Relaxed crystal structures

Er5Si2Sb2 (Cmce), relaxed in LDA:
{"group": "Cmce", "cell": {"a": 14.604, "b": 7.57, "c": 7.591}, "sites": [["Er", "4a", 0, 0, 0], ["Er", "16g", 0.127, 0.3299, 0.17], ["Si", "8f", 0, 0.3744, 0.875], ["Sb", "8d", 0.207, 0, 0]]}

Er5C2N2 (R-3m), relaxed in r2SCAN:
{"group": "R-3m", "cell": {"a": 3.488, "c": 44.083}, "sites": [["Er", "3a", 0, 0, 0], ["Er", "6c", 0, 0, 0.3954], ["Er", "6c", 0, 0, 0.2095], ["C", "6c", 0, 0, 0.098], ["N", "6c", 0, 0, 0.3021]]}

Er5Rh2Zn2 (I4/mmm), relaxed in r2SCAN:
{"group": "I4/mmm", "cell": {"a": 3.432, "c": 33.268}, "sites": [["Er", "2a", 0, 0, 0], ["Er", "4e", 0, 0, 0.1086], ["Er", "4e", 0, 0, 0.2057], ["Zn", "4e", 0, 0, 0.4479], ["Rh", "4e", 0, 0, 0.3407]]}

Er5Ru2Zn2 (I4/mmm), relaxed in r2SCAN:
{"group": "I4/mmm", "cell": {"a": 3.402, "c": 33.19}, "sites": [["Er", "2a", 0, 0, 0], ["Er", "4e", 0, 0, 0.0983], ["Er", "4e", 0, 0, 0.2094], ["Ru", "4e", 0, 0, 0.4483], ["Zn", "4e", 0, 0, 0.3456]]}

Er5C2N2 (C2/m), relaxed in LDA:
{"group": "C2/m", "cell": {"a": 11.268, "b": 3.43, "c": 8.562, "beta": 120.14}, "sites": [["Er", "2c", 0, 0, 0.5], ["Er", "4i", 0.2042, 0, 0.3157], ["Er", "4i", 0.3936, 0, 0.1179], ["C", "4i", 0.7954, 0, 0.1972], ["N", "4i", 0.602, 0, 0.4027]]}
